Ag2ScBSe4 (I-4)

This crystal was modelled from Ag2InBSe4 (I-4; itself a constructed crystal) by replacing In by Sc.

Method
The geometry is from r2SCAN (our DFT code, 500 eV cutoff) under symmetry constraints. Values from the hybrid HSE06 (our DFT code), PBEsol (our DFT code) and the machine-learned potential MACE-MPA-0 follow a separate relaxation.

Computing times, on virtual CPUs of a shared AMD EPYC server
Method | k-points | One run
r2SCAN (our DFT code) | 9×9×9 | 3.2 min on 1 CPU
PBEsol (our DFT code) | 9×9×9 | 2 min on 1 CPU
r2SCAN+rVV10 (VASP) | 9×9×9 | not given
mTASK (VASP) | 9×9×9 | not given
DD-r2SCANH (our DFT code) | 5×5×5 | 67 s on 4 CPUs
HSE06 (our DFT code) | 3×3×3 | 73 s on 1 CPU
MACE-MPA-0 | n/a | under 1 s on 1 CPU
One run is the wall time to compute the 8-atom cell from scratch, at fixed geometry with those k-points, plus any analysis of its bands, orbitals and charges, which differs between methods. One run of DD-r2SCANH (our DFT code) leaves out the run for its permittivity. Semilocal runs correct the energies, forces and stresses of HSE06 (our DFT code) for a coarse k-mesh, and a single run's time leaves them out.

The HSE06 k-mesh is coarse, which can put its gap about 0.05 eV off.

Properties
Property | r2SCAN | HSE06 | PBEsol | MACE-MPA-0
Band gap (eV) | 1.63 | 2.36 | 1.34 | n/a
Formation energy (eV/atom) | −0.621 | −0.645 | −0.485 | −0.505
Volume per atom (Å³) | 23.28 | 23.40 | 22.44 | 23.96
Bulk modulus (GPa) | n/a | n/a | 68 | 53
Harmonic-mean electron mass (m_e) | 1.117 | 1.023 | 1.083 | n/a
Harmonic-mean hole mass (m_e) | 1.67 | 1.51 | 1.76 | n/a
Shear modulus (GPa) | n/a | n/a | 11 | 12

In r2SCAN the gap is indirect; the valence edge is mainly Se p and Ag d; the conduction edge is mainly Sc d.

Stability
At 0 K, r2SCAN finds no imaginary vibration at the zone centre.

Structure
The crystal is tetragonal (I-4). Its primitive cell in POSCAR format:
Ag2ScBSe4
1.0
-2.8977 2.8977 5.5441
2.8977 -2.8977 5.5441
2.8977 2.8977 -5.5441
B Se Ag Sc
1 4 2 1
Direct
0.75 0.25 0.5
0.6487 0.1579 0.0886
0.8421 0.9307 0.4909
0.0693 0.5601 0.9114
0.4399 0.3513 0.5091
0 0 0
0.25 0.75 0.5
0.5 0.5 0

Sc has 4 Se at 2.57 Å; Ag has 4 Se at 2.63 to 2.70 Å; B has 4 Se at 2.07 Å.